Tetragonal ScP2S4I from first principles

ScP2S4I was built from ScSb2S4I (P4/mmm; itself a randomly generated crystal) by replacing Sb by P.

VASP relaxed the cell in r2SCAN, with PBE PAW potentials (P, S, Sc_sv, I), a 450 eV cutoff, Gaussian smearing of 0.1 eV. A copy was also relaxed with PBEsol (GPAW) and the machine-learned potential PET-MAD-S 1.6.

Computing times, on virtual CPUs of a shared Intel Xeon server
Method | k-points | One run
r2SCAN (VASP) | 8×8×3 | not given
r2SCAN (GPAW) | 8×8×3 | 2.4 min on 8 CPUs
PBEsol (GPAW) | 8×8×3 | 2.2 min on 2 CPUs
r2SCAN+rVV10 (VASP) | 8×8×3 | not given
PET-MAD-S 1.6 | n/a | 1.5 s on 1 CPU
One run is the wall time to compute the 8-atom cell from scratch, at fixed geometry with those k-points, plus any analysis of its bands, orbitals and charges, which differs between methods.

A machine-learned potential finds that this structure, once disturbed, distorts and gains at least 163 meV per atom. The formation energy's elemental references include the I2 molecule, orthorhombic P and the S8 molecule. The density of states is a broadened average over interpolated bands, and can be 20% or more from the value at the Fermi level itself.

Property | Method and value
Formation energy (eV/atom) | r2SCAN gives −0.501, PBEsol gives −0.542, PET-MAD-S 1.6 gives −0.556
Volume per atom (Å³) | r2SCAN gives 24.39, PBEsol gives 24.07, PET-MAD-S 1.6 gives 24.54
Density of states at E_F (states/eV per atom) | r2SCAN gives 0.27, PBEsol gives 0.27

It has no band gap in r2SCAN, and the states at the Fermi level are mainly S p and P p.

At 0 K, PET-MAD-S 1.6 finds it unstable, with imaginary vibration at the zone centre (down to 169i cm⁻¹).

data_ScP2S4I
_symmetry_space_group_name_H-M 'P4/mmm'
_symmetry_Int_Tables_number 123
_cell_length_a 4.461
_cell_length_b 4.461
_cell_length_c 9.803
_cell_angle_alpha 90
_cell_angle_beta 90
_cell_angle_gamma 90
loop_
_atom_site_label
_atom_site_fract_x
_atom_site_fract_y
_atom_site_fract_z
S1 0 0.5 0.3372
Sc1 0.5 0.5 0.5
P1 0 0 0.2728
I1 0 0 0